Relaxed structures from a DFT study of these cases:
- bis(ethylcyclopentadienyl)ruthenium adsorbed on a full inhibitor layer of iodoethane (bound by EtI → C2H5* + I*; 2.7 per nm²) on bare Cu(111)
- the reaction Ru(EtCp)2 → C14H17Ru* + H* (by C-H scission; Ru(EtCp)2 = bis(ethylcyclopentadienyl)ruthenium) at a full inhibitor layer of iodoethane (bound by EtI → C2H5* + I*; 2.7 per nm²) on bare Cu(111)
- the reaction Ru(EtCp)2 → Ru(EtCp)* + EtCp* (Ru(EtCp)2 = bis(ethylcyclopentadienyl)ruthenium) at a full inhibitor layer of iodoethane (bound by EtI → C2H5* + I*; 2.7 per nm²) on bare Cu(111)
- the reaction [I]* + Ru(EtCp)2 → EtCp* + [I]Ru(EtCp) (Ru(EtCp)2 = bis(ethylcyclopentadienyl)ruthenium) at a full inhibitor layer of iodoethane (bound by EtI → C2H5* + I*; 2.7 per nm²) on bare Cu(111)
- bis(ethylcyclopentadienyl)ruthenium adsorbed on a full inhibitor layer of iodoethane (bound by EtI → C2H5* + I*; 2.7 per nm²), less one molecule per cell, on bare Cu(111)
- the reaction Ru(EtCp)2 → C14H17Ru* + H* (by C-H scission; Ru(EtCp)2 = bis(ethylcyclopentadienyl)ruthenium) at a full inhibitor layer of iodoethane (bound by EtI → C2H5* + I*; 2.7 per nm²), less one molecule per cell, on bare Cu(111)
- the reaction [I]* + Ru(EtCp)2 → EtCp* + [I]Ru(EtCp) (Ru(EtCp)2 = bis(ethylcyclopentadienyl)ruthenium) at a full inhibitor layer of iodoethane (bound by EtI → C2H5* + I*; 2.7 per nm²), less one molecule per cell, on bare Cu(111)
- the reaction Ru(EtCp)2 → Ru(EtCp)* + EtCp* (Ru(EtCp)2 = bis(ethylcyclopentadienyl)ruthenium) at a full inhibitor layer of iodoethane (bound by EtI → C2H5* + I*; 2.7 per nm²), less one molecule per cell, on bare Cu(111)

They can include metastable forms and reference structures, such as a clean host or a free molecule. Learned potentials proposed many of the starting structures, and made any amorphous part.

A slab (C20Cu108H33I3Ru), relaxed in r2SCAN+rVV10 with the first 54 atoms held:
165
Lattice="13.0813 0 0 -6.5407 11.3288 0 0 0 27.5" pbc="T T F"
Cu 2.907 0 6
Cu 7.267 0 6
Cu 11.628 0 6
Cu 0.727 1.259 6
Cu 5.087 1.259 6
Cu 9.448 1.259 6
Cu -1.454 2.518 6
Cu 2.907 2.518 6
Cu 7.267 2.518 6
Cu 0.727 3.776 6
Cu 5.087 3.776 6
Cu 9.448 3.776 6
Cu -1.454 5.035 6
Cu 2.907 5.035 6
Cu 7.267 5.035 6
Cu -3.634 6.294 6
Cu 0.727 6.294 6
Cu 5.087 6.294 6
Cu -1.454 7.553 6
Cu 2.907 7.553 6
Cu 7.267 7.553 6
Cu -3.634 8.811 6
Cu 0.727 8.811 6
Cu 5.087 8.811 6
Cu -5.814 10.07 6
Cu -1.453 10.07 6
Cu 2.907 10.07 6
Cu 1.454 0 8.055
Cu 5.814 0 8.055
Cu 10.174 0 8.055
Cu -0.727 1.259 8.055
Cu 3.634 1.259 8.055
Cu 7.994 1.259 8.055
Cu 1.454 2.518 8.055
Cu 5.814 2.518 8.055
Cu 10.174 2.518 8.055
Cu -0.727 3.776 8.055
Cu 3.634 3.776 8.055
Cu 7.994 3.776 8.055
Cu -2.907 5.035 8.055
Cu 1.454 5.035 8.055
Cu 5.814 5.035 8.055
Cu -0.727 6.294 8.055
Cu 3.634 6.294 8.055
Cu 7.994 6.294 8.055
Cu -2.907 7.553 8.055
Cu 1.454 7.553 8.055
Cu 5.814 7.553 8.055
Cu -5.087 8.811 8.055
Cu -0.727 8.811 8.055
Cu 3.634 8.811 8.055
Cu -2.907 10.07 8.055
Cu 1.454 10.07 8.055
Cu 5.814 10.07 8.055
Cu 6.532 6.293 10.047
Cu 10.905 1.243 10.101
Cu 2.199 1.255 10.137
Cu 6.545 1.256 10.11
Cu -0.022 2.494 10.062
Cu 4.362 2.493 10.127
Cu 8.722 2.522 10.109
Cu 6.512 3.749 10.104
Cu 2.175 3.759 10.068
Cu -0.029 5.023 10.078
Cu 4.361 5.018 10.104
Cu 8.726 5.025 10.071
Cu -2.178 6.27 10.129
Cu 2.169 6.261 10.13
Cu 4.346 7.547 10.083
Cu 8.718 7.542 10.133
Cu -0.003 7.554 10.103
Cu -2.198 8.793 10.134
Cu 2.184 8.809 10.087
Cu 6.541 8.807 10.099
Cu -4.366 10.063 10.082
Cu 0.003 10.061 10.093
Cu 4.352 10.076 10.114
Cu -2.183 11.317 10.1
Cu 2.174 11.32 10.127
Cu 6.522 11.304 10.12
Cu 10.886 3.796 10.177
Cu 0.699 3.72 12.025
Cu 7.261 5.043 12.004
Cu 7.301 0.018 12.14
Cu 5.099 1.228 12.149
Cu 0.717 1.283 12.08
Cu 9.463 1.281 12.108
Cu 11.608 2.524 12.118
Cu 2.893 4.961 12.148
Cu 0.671 6.239 12.097
Cu 5.058 6.279 12.078
Cu 2.904 7.499 12.108
Cu 7.245 7.541 12.121
Cu 0.739 8.791 12.116
Cu 5.082 8.82 12.087
Cu -1.45 10.003 12.104
Cu -5.801 10.058 12.149
Cu 2.925 2.536 12.222
Cu 7.29 2.542 12.204
Cu 5.123 3.731 12.222
Cu 9.425 6.259 12.151
Cu -1.501 7.52 12.16
Cu -3.681 8.834 12.213
Cu 2.918 10.085 12.158
Cu -3.654 11.312 12.15
Cu 11.642 0.02 12.293
Cu 9.43 3.802 12.269
Cu -1.441 5.034 12.371
C 3.512 3.76 13.94
H 0.943 6.041 13.874
C -4.435 9.994 13.921
C -0.161 5.913 14.043
H 4.578 3.887 14.202
H 3.078 4.754 14.171
H -5.509 10.111 14.157
H -4.003 10.975 14.188
Ru 7.548 4.221 14.296
C 5.039 11.238 14.296
I 6.19 6.637 14.411
I 2.486 8.685 14.386
I -0.806 11.076 14.365
H -0.02 3.735 14.62
H -0.535 8.066 14.595
H 5.343 10.22 14.565
H 3.986 11.318 14.572
H 8.409 1.445 14.679
H -4.246 7.949 14.701
H 0.375 0.937 14.755
H 3.396 1.77 14.842
H -1.057 1.956 14.848
H 1.844 2.602 14.775
C -0.667 7.024 14.85
H -2.776 8.9 14.837
C 2.914 2.748 14.926
C -0.377 4.724 14.87
C -3.863 8.953 14.892
C 12.4 0.948 15.041
C 8.164 2.362 15.195
H 10.127 3.453 15.32
H 5.952 2.177 15.566
C 9.074 3.406 15.556
C 6.866 2.734 15.686
H -4.134 9.217 15.923
H 3.053 3.097 15.957
H 12.357 0.782 16.127
C -0.946 5.117 16.055
C -1.107 6.545 16.06
H 9.423 6.219 16.22
C 8.357 4.394 16.319
C 6.998 3.96 16.39
H -0.202 9.077 16.806
H -1.183 4.464 16.886
H 6.19 4.497 16.865
C 8.944 5.596 16.978
H -2.418 7.928 17.051
H 7.165 6.833 17.206
C -1.489 7.381 17.246
H 9.759 5.248 17.62
C -0.397 8.383 17.625
C 7.97 6.414 17.813
H 0.539 7.868 17.849
H -1.692 6.727 18.098
H 8.492 7.245 18.289
H -0.688 8.968 18.501
H 7.518 5.809 18.602

A slab (C20Cu108H33I3Ru), relaxed in r2SCAN+rVV10 with the first 54 atoms held:
165
Lattice="13.0813 0 0 -6.5407 11.3288 0 0 0 27.5" pbc="T T F"
Cu 2.907 0 6
Cu 7.267 0 6
Cu 11.628 0 6
Cu 0.727 1.259 6
Cu 5.087 1.259 6
Cu 9.448 1.259 6
Cu -1.454 2.518 6
Cu 2.907 2.518 6
Cu 7.267 2.518 6
Cu 0.727 3.776 6
Cu 5.087 3.776 6
Cu 9.448 3.776 6
Cu -1.454 5.035 6
Cu 2.907 5.035 6
Cu 7.267 5.035 6
Cu -3.634 6.294 6
Cu 0.727 6.294 6
Cu 5.087 6.294 6
Cu -1.454 7.553 6
Cu 2.907 7.553 6
Cu 7.267 7.553 6
Cu -3.634 8.811 6
Cu 0.727 8.811 6
Cu 5.087 8.811 6
Cu -5.814 10.07 6
Cu -1.453 10.07 6
Cu 2.907 10.07 6
Cu 1.454 0 8.055
Cu 5.814 0 8.055
Cu 10.174 0 8.055
Cu -0.727 1.259 8.055
Cu 3.634 1.259 8.055
Cu 7.994 1.259 8.055
Cu 1.454 2.518 8.055
Cu 5.814 2.518 8.055
Cu 10.174 2.518 8.055
Cu -0.727 3.776 8.055
Cu 3.634 3.776 8.055
Cu 7.994 3.776 8.055
Cu -2.907 5.035 8.055
Cu 1.454 5.035 8.055
Cu 5.814 5.035 8.055
Cu -0.727 6.294 8.055
Cu 3.634 6.294 8.055
Cu 7.994 6.294 8.055
Cu -2.907 7.553 8.055
Cu 1.454 7.553 8.055
Cu 5.814 7.553 8.055
Cu -5.087 8.811 8.055
Cu -0.727 8.811 8.055
Cu 3.634 8.811 8.055
Cu -2.907 10.07 8.055
Cu 1.454 10.07 8.055
Cu 5.814 10.07 8.055
Cu 2.19 1.274 10.126
Cu 6.533 1.254 10.105
Cu 10.884 1.254 10.082
Cu -0.028 2.492 10.122
Cu 4.359 2.499 10.119
Cu 8.709 2.515 10.102
Cu 2.161 3.769 10.082
Cu 6.511 3.754 10.108
Cu -0.028 5.035 10.119
Cu 4.362 5.02 10.106
Cu 8.727 5.01 10.082
Cu -2.169 6.271 10.132
Cu 2.183 6.271 10.139
Cu 6.536 6.286 10.063
Cu -0.012 7.517 10.12
Cu 4.357 7.55 10.088
Cu 8.703 7.52 10.09
Cu -2.168 8.784 10.101
Cu 2.173 8.796 10.081
Cu 6.542 8.825 10.139
Cu -4.361 10.059 10.066
Cu -0.001 10.054 10.08
Cu 4.358 10.072 10.103
Cu -2.197 11.318 10.098
Cu 2.166 11.322 10.122
Cu 6.534 11.316 10.09
Cu 10.889 3.746 10.193
Cu -3.643 8.763 12.05
Cu 11.629 0.017 12.11
Cu 5.076 1.233 12.142
Cu 0.755 1.262 12.128
Cu 9.409 1.272 12.112
Cu 0.679 3.74 12.08
Cu 2.923 4.987 12.146
Cu 7.259 5.026 12.054
Cu 9.415 6.246 12.112
Cu 5.081 6.299 12.083
Cu 2.924 7.544 12.13
Cu 7.276 7.582 12.129
Cu 0.71 8.777 12.081
Cu 5.092 8.844 12.135
Cu -1.479 10.007 12.083
Cu 2.866 10.081 12.119
Cu -3.64 11.295 12.123
Cu 0.715 11.313 12.136
Cu 7.258 2.506 12.207
Cu 2.93 2.574 12.205
Cu 5.131 3.735 12.215
Cu -1.505 4.964 12.232
Cu 0.774 6.256 12.166
Cu -1.479 7.512 12.218
Cu -5.767 10.103 12.203
Cu 11.583 2.421 12.283
Cu 9.366 3.768 12.257
C 3.535 3.798 13.935
C -5.064 11.098 13.912
C 11.242 1.243 13.995
H 11.501 0.169 14.078
H 1.07 0.774 14.1
H 3.176 4.825 14.145
H -3.99 11.218 14.141
H 10.168 1.238 14.226
H 4.613 3.873 14.171
Ru 7.515 4.066 14.346
C -0.148 5.135 14.303
C 0.658 6.309 14.297
H 0.228 4.129 14.425
C -1.511 5.535 14.393
I 6.414 6.549 14.397
C -0.22 7.432 14.388
H -2.923 8.64 14.417
I 3.296 8.989 14.448
I -1.018 11.071 14.384
H 1.714 6.35 14.519
C -1.56 6.969 14.47
H -2.356 4.892 14.605
H 0.106 8.443 14.588
H 8.009 1.21 14.839
H 3.308 1.854 14.911
H 1.827 2.797 14.871
H 6.376 9.969 14.851
C 2.91 2.869 14.979
H -3.624 7.125 14.951
C -2.725 7.746 15.021
H -5.141 9.185 14.954
C -5.636 10.156 14.978
H -0.022 1.848 15.056
C -1.103 1.933 15.146
H -1.321 2.998 15.211
C 7.851 2.16 15.323
H 5.62 2.255 15.568
H 9.915 2.975 15.582
C 6.586 2.703 15.728
C 8.856 3.088 15.723
H 3.112 3.236 15.994
H -5.491 10.582 15.98
H 11.701 1.481 16.107
C 6.83 3.928 16.406
C 8.237 4.185 16.407
C -2.484 8.191 16.466
H -1.658 8.902 16.514
H 9.911 5.453 16.643
H 6.073 4.577 16.823
H -3.374 8.678 16.872
H 8.377 6.217 17.025
C 8.943 5.286 17.118
H -2.23 7.345 17.108
C 9.149 4.951 18.597
H 9.738 4.038 18.711
H 8.193 4.796 19.1
H 9.674 5.761 19.106

A slab (C6Cu108H15I3), relaxed in r2SCAN+rVV10 with the first 54 atoms held:
132
Lattice="13.0813 0 0 -6.5407 11.3288 0 0 0 22.5" pbc="T T F"
Cu 2.907 0 6
Cu 7.267 0 6
Cu 11.628 0 6
Cu 0.727 1.259 6
Cu 5.087 1.259 6
Cu 9.448 1.259 6
Cu -1.454 2.518 6
Cu 2.907 2.518 6
Cu 7.267 2.518 6
Cu 0.727 3.776 6
Cu 5.087 3.776 6
Cu 9.448 3.776 6
Cu -1.454 5.035 6
Cu 2.907 5.035 6
Cu 7.267 5.035 6
Cu -3.634 6.294 6
Cu 0.727 6.294 6
Cu 5.087 6.294 6
Cu -1.454 7.553 6
Cu 2.907 7.553 6
Cu 7.267 7.553 6
Cu -3.634 8.811 6
Cu 0.727 8.811 6
Cu 5.087 8.811 6
Cu -5.814 10.07 6
Cu -1.453 10.07 6
Cu 2.907 10.07 6
Cu 1.454 0 8.056
Cu 5.814 0 8.056
Cu 10.174 0 8.056
Cu -0.727 1.259 8.056
Cu 3.634 1.259 8.056
Cu 7.994 1.259 8.056
Cu 1.454 2.518 8.056
Cu 5.814 2.518 8.056
Cu 10.174 2.518 8.056
Cu -0.727 3.776 8.056
Cu 3.634 3.776 8.056
Cu 7.994 3.776 8.056
Cu -2.907 5.035 8.056
Cu 1.454 5.035 8.056
Cu 5.814 5.035 8.056
Cu -0.727 6.294 8.056
Cu 3.634 6.294 8.056
Cu 7.994 6.294 8.056
Cu -2.907 7.553 8.056
Cu 1.454 7.553 8.056
Cu 5.814 7.553 8.056
Cu -5.087 8.811 8.056
Cu -0.727 8.811 8.056
Cu 3.634 8.811 8.056
Cu -2.907 10.07 8.056
Cu 1.454 10.07 8.056
Cu 5.814 10.07 8.056
Cu 6.527 1.243 10.082
Cu 10.893 1.247 10.081
Cu 2.192 1.269 10.131
Cu -0.016 2.479 10.125
Cu 4.36 2.493 10.11
Cu 8.719 2.499 10.092
Cu 10.904 3.748 10.103
Cu 2.172 3.765 10.078
Cu 6.513 3.774 10.12
Cu -0.011 5.023 10.073
Cu 4.352 5.033 10.109
Cu 8.7 5.029 10.09
Cu -2.191 6.281 10.08
Cu 2.183 6.271 10.135
Cu 6.534 6.287 10.09
Cu -0.004 7.543 10.088
Cu 4.354 7.545 10.11
Cu 8.701 7.537 10.093
Cu -2.17 8.813 10.102
Cu 2.178 8.801 10.084
Cu -4.364 10.059 10.083
Cu -0.001 10.064 10.103
Cu 4.36 10.068 10.105
Cu -2.198 11.31 10.129
Cu 2.174 11.325 10.144
Cu 6.531 11.313 10.096
Cu 6.541 8.816 10.161
Cu 11.612 0.034 12.125
Cu 5.074 1.237 12.138
Cu 7.273 2.504 12.09
Cu 0.666 3.761 12.08
Cu 9.436 3.786 12.096
Cu -1.473 5.011 12.116
Cu -3.615 6.274 12.115
Cu 0.684 6.252 12.119
Cu 5.098 6.293 12.117
Cu -1.459 7.504 12.13
Cu 2.871 7.495 12.147
Cu -3.614 8.766 12.084
Cu 0.702 8.759 12.102
Cu 2.877 10.059 12.123
Cu 0.742 11.323 12.147
Cu 0.746 1.252 12.151
Cu 9.451 1.289 12.178
Cu 11.587 2.476 12.217
Cu 2.912 2.572 12.194
Cu 5.075 3.737 12.157
Cu 2.867 5.001 12.18
Cu 7.284 4.989 12.153
Cu 7.296 7.565 12.157
Cu 5.082 8.83 12.151
Cu -1.469 10 12.179
Cu -5.79 10.102 12.205
Cu -3.654 11.296 12.16
C 10.911 1.312 13.929
C 3.589 3.841 13.91
C -5.11 11.2 13.917
H 3.308 4.894 14.124
H 2.492 0.054 14.164
H 11.403 0.358 14.186
H 0.937 0.823 14.181
H 9.849 1.114 14.171
H 4.663 3.821 14.168
I 6.656 6.255 14.381
I 3.28 8.805 14.392
I -0.714 11.324 14.392
H 6.428 9.84 14.721
H -0.596 2.577 14.795
H 1.769 2.997 14.777
H 10.904 3.341 14.762
H -5.018 9.202 14.792
H 3.17 1.921 14.868
C 11.415 2.386 14.906
C 2.851 2.962 14.923
C -5.608 10.116 14.884
H 11.242 2.067 15.94
H 3.059 3.309 15.942
H -5.52 10.468 15.919

A slab (C6Cu108H15I3), relaxed in r2SCAN+rVV10 with the first 54 atoms held:
132
Lattice="13.0813 0 0 -6.5407 11.3288 0 0 0 22.5" pbc="T T F"
Cu 2.907 0 6
Cu 7.267 0 6
Cu 11.628 0 6
Cu 0.727 1.259 6
Cu 5.087 1.259 6
Cu 9.448 1.259 6
Cu -1.454 2.518 6
Cu 2.907 2.518 6
Cu 7.267 2.518 6
Cu 0.727 3.776 6
Cu 5.087 3.776 6
Cu 9.448 3.776 6
Cu -1.454 5.035 6
Cu 2.907 5.035 6
Cu 7.267 5.035 6
Cu -3.634 6.294 6
Cu 0.727 6.294 6
Cu 5.087 6.294 6
Cu -1.454 7.553 6
Cu 2.907 7.553 6
Cu 7.267 7.553 6
Cu -3.634 8.811 6
Cu 0.727 8.811 6
Cu 5.087 8.811 6
Cu -5.814 10.07 6
Cu -1.453 10.07 6
Cu 2.907 10.07 6
Cu 1.454 0 8.056
Cu 5.814 0 8.056
Cu 10.174 0 8.056
Cu -0.727 1.259 8.056
Cu 3.634 1.259 8.056
Cu 7.994 1.259 8.056
Cu 1.454 2.518 8.056
Cu 5.814 2.518 8.056
Cu 10.174 2.518 8.056
Cu -0.727 3.776 8.056
Cu 3.634 3.776 8.056
Cu 7.994 3.776 8.056
Cu -2.907 5.035 8.056
Cu 1.454 5.035 8.056
Cu 5.814 5.035 8.056
Cu -0.727 6.294 8.056
Cu 3.634 6.294 8.056
Cu 7.994 6.294 8.056
Cu -2.907 7.553 8.056
Cu 1.454 7.553 8.056
Cu 5.814 7.553 8.056
Cu -5.087 8.811 8.056
Cu -0.727 8.811 8.056
Cu 3.634 8.811 8.056
Cu -2.907 10.07 8.056
Cu 1.454 10.07 8.056
Cu 5.814 10.07 8.056
Cu 6.533 1.248 10.081
Cu 10.901 1.243 10.085
Cu 2.198 1.26 10.138
Cu -0.008 2.505 10.063
Cu 4.355 2.496 10.109
Cu 8.73 2.484 10.114
Cu 2.167 3.764 10.084
Cu 6.509 3.763 10.112
Cu 10.887 3.768 10.08
Cu -0.003 5.045 10.107
Cu 4.35 5.032 10.106
Cu 8.71 5.024 10.076
Cu -2.183 6.284 10.079
Cu 2.178 6.269 10.129
Cu 6.537 6.285 10.086
Cu 0.005 7.547 10.092
Cu 4.342 7.541 10.108
Cu 8.712 7.556 10.129
Cu -2.191 8.818 10.127
Cu 2.188 8.818 10.128
Cu 6.546 8.797 10.108
Cu 0.003 10.05 10.107
Cu 4.366 10.045 10.109
Cu -4.367 10.066 10.079
Cu -2.191 11.318 10.107
Cu 2.171 11.32 10.112
Cu 6.517 11.297 10.137
Cu 7.291 0.004 12.11
Cu 0.689 1.286 12.084
Cu 5.077 1.252 12.127
Cu -1.458 2.542 12.094
Cu 7.284 2.519 12.108
Cu 0.673 3.755 12.093
Cu 9.446 3.776 12.127
Cu -1.488 5.02 12.128
Cu 7.282 4.993 12.11
Cu 5.084 6.243 12.109
Cu 9.45 6.268 12.108
Cu -1.493 7.528 12.094
Cu 2.911 7.534 12.149
Cu 0.722 8.803 12.143
Cu 5.107 8.795 12.132
Cu -1.447 10.037 12.148
Cu 11.601 0.009 12.213
Cu 9.481 1.274 12.181
Cu 2.892 2.539 12.218
Cu 5.086 3.738 12.164
Cu 2.879 4.975 12.163
Cu 0.675 6.237 12.168
Cu 7.292 7.496 12.153
Cu -3.668 8.847 12.203
Cu -5.802 10.067 12.162
Cu 2.952 10.081 12.168
Cu -3.659 11.316 12.157
C 10.164 0.009 13.922
C 3.561 3.778 13.918
C -4.325 10.021 13.92
H 9.501 0.864 14.16
H 4.636 3.761 14.177
H 3.264 4.816 14.16
H -5.39 10.132 14.192
H 3.008 10.463 14.202
H -3.891 11.004 14.178
I 5.926 0.104 14.377
I 5.75 7.403 14.38
I 1.377 7.491 14.389
H 12.015 0.922 14.683
H -2.64 8.834 14.688
H 3.107 1.805 14.771
H 1.739 2.922 14.775
H -4.195 8.003 14.76
H 5.424 10.491 14.827
C 11.36 0.069 14.883
C 2.823 2.853 14.895
C -3.709 8.975 14.863
H 11.008 0.162 15.917
H 3.065 3.13 15.928
H -3.828 9.294 15.905

A slab (C20Cu108H33I3Ru), relaxed in r2SCAN+rVV10 with the first 54 atoms held:
165
Lattice="13.0813 0 0 -6.5407 11.3288 0 0 0 27.5" pbc="T T F"
Cu 2.907 0 6
Cu 7.267 0 6
Cu 11.628 0 6
Cu 0.727 1.259 6
Cu 5.087 1.259 6
Cu 9.448 1.259 6
Cu -1.454 2.518 6
Cu 2.907 2.518 6
Cu 7.267 2.518 6
Cu 0.727 3.776 6
Cu 5.087 3.776 6
Cu 9.448 3.776 6
Cu -1.454 5.035 6
Cu 2.907 5.035 6
Cu 7.267 5.035 6
Cu -3.634 6.294 6
Cu 0.727 6.294 6
Cu 5.087 6.294 6
Cu -1.454 7.553 6
Cu 2.907 7.553 6
Cu 7.267 7.553 6
Cu -3.634 8.811 6
Cu 0.727 8.811 6
Cu 5.087 8.811 6
Cu -5.814 10.07 6
Cu -1.453 10.07 6
Cu 2.907 10.07 6
Cu 1.454 0 8.055
Cu 5.814 0 8.055
Cu 10.174 0 8.055
Cu -0.727 1.259 8.055
Cu 3.634 1.259 8.055
Cu 7.994 1.259 8.055
Cu 1.454 2.518 8.055
Cu 5.814 2.518 8.055
Cu 10.174 2.518 8.055
Cu -0.727 3.776 8.055
Cu 3.634 3.776 8.055
Cu 7.994 3.776 8.055
Cu -2.907 5.035 8.055
Cu 1.454 5.035 8.055
Cu 5.814 5.035 8.055
Cu -0.727 6.294 8.055
Cu 3.634 6.294 8.055
Cu 7.994 6.294 8.055
Cu -2.907 7.553 8.055
Cu 1.454 7.553 8.055
Cu 5.814 7.553 8.055
Cu -5.087 8.811 8.055
Cu -0.727 8.811 8.055
Cu 3.634 8.811 8.055
Cu -2.907 10.07 8.055
Cu 1.454 10.07 8.055
Cu 5.814 10.07 8.055
Cu 10.897 1.24 10.076
Cu 2.199 1.258 10.121
Cu 6.548 1.265 10.097
Cu -0.011 2.508 10.052
Cu 4.362 2.491 10.102
Cu 2.171 3.765 10.072
Cu 6.508 3.763 10.099
Cu 10.864 3.773 10.112
Cu -0.027 5.042 10.122
Cu 4.352 5.032 10.101
Cu 8.723 5.009 10.1
Cu -2.178 6.276 10.083
Cu 2.178 6.268 10.121
Cu 6.547 6.268 10.101
Cu 0.007 7.547 10.086
Cu 4.342 7.54 10.102
Cu 8.709 7.557 10.121
Cu -2.196 8.82 10.127
Cu 2.186 8.815 10.131
Cu 6.54 8.798 10.107
Cu 4.36 10.042 10.105
Cu -4.369 10.067 10.077
Cu 0.001 10.051 10.105
Cu -2.187 11.316 10.1
Cu 2.166 11.319 10.107
Cu 6.516 11.291 10.128
Cu 8.751 2.509 10.158
Cu 7.293 0.008 12.113
Cu 0.697 1.275 12.062
Cu 5.087 1.25 12.121
Cu 7.288 2.523 12.141
Cu 11.635 2.5 12.051
Cu 0.695 3.746 12.062
Cu 7.282 4.99 12.136
Cu 0.681 6.241 12.149
Cu 5.08 6.242 12.101
Cu -3.638 6.324 12.074
Cu 2.907 7.525 12.149
Cu -1.477 7.55 12.079
Cu 0.727 8.811 12.144
Cu 5.102 8.789 12.125
Cu -1.446 10.043 12.147
Cu -3.652 11.324 12.143
Cu 9.491 1.23 12.158
Cu 2.893 2.53 12.188
Cu 5.053 3.737 12.152
Cu -1.5 5.011 12.184
Cu 2.875 4.978 12.153
Cu 7.281 7.501 12.151
Cu -3.67 8.86 12.211
Cu -5.797 10.063 12.162
Cu 2.953 10.067 12.173
Cu 5.074 11.314 12.202
Cu 9.489 3.747 12.496
H 7.871 3.756 13.148
C 3.559 3.785 13.903
C -4.379 10.095 13.918
C 3.667 11.305 13.917
C -2.381 4.386 13.992
H 9.64 0.902 14.137
H -3.918 11.077 14.138
H 4.626 3.823 14.184
H 3.195 4.797 14.164
H -5.438 10.248 14.193
H 2.978 10.497 14.225
I 5.911 0.063 14.393
I 5.687 7.42 14.382
I 1.323 7.479 14.399
H -0.807 2.849 14.496
H -3.508 6.275 14.493
H 12.177 0.688 14.604
H 1.783 2.722 14.618
H 3.275 1.781 14.741
C -2.706 5.59 14.743
H -2.756 8.802 14.668
C 2.855 2.786 14.829
C -1.292 3.783 14.752
H -4.388 8.163 14.917
C -3.79 9.075 14.902
H 5.354 10.294 14.862
C 4.875 11.273 14.863
H 6.545 3.405 15.151
H 6.906 5.048 15.636
H 8.328 1.545 15.786
H 11.098 0.158 15.889
H 2.966 3.088 15.877
C -0.937 4.603 15.868
C -1.821 5.726 15.852
H -3.792 9.489 15.918
C 6.745 4.037 16.021
Ru 10.08 3.923 16.094
H 1.12 4.695 16.323
H 0.42 2.243 16.477
C 8.638 2.297 16.496
H 4.675 4.491 16.488
H -1.816 6.536 16.568
C 7.987 3.556 16.691
C 0.194 4.381 16.822
C 5.545 4.04 16.968
C 0.339 2.944 17.31
H 5.285 3.024 17.276
C 9.73 2.203 17.408
H 10.401 1.366 17.519
C 8.691 4.24 17.73
H 0.071 5.053 17.676
H -0.529 2.651 17.901
H 1.233 2.832 17.926
H 5.765 4.618 17.868
H 8.445 5.219 18.116
C 9.765 3.407 18.173
H 10.472 3.645 18.954
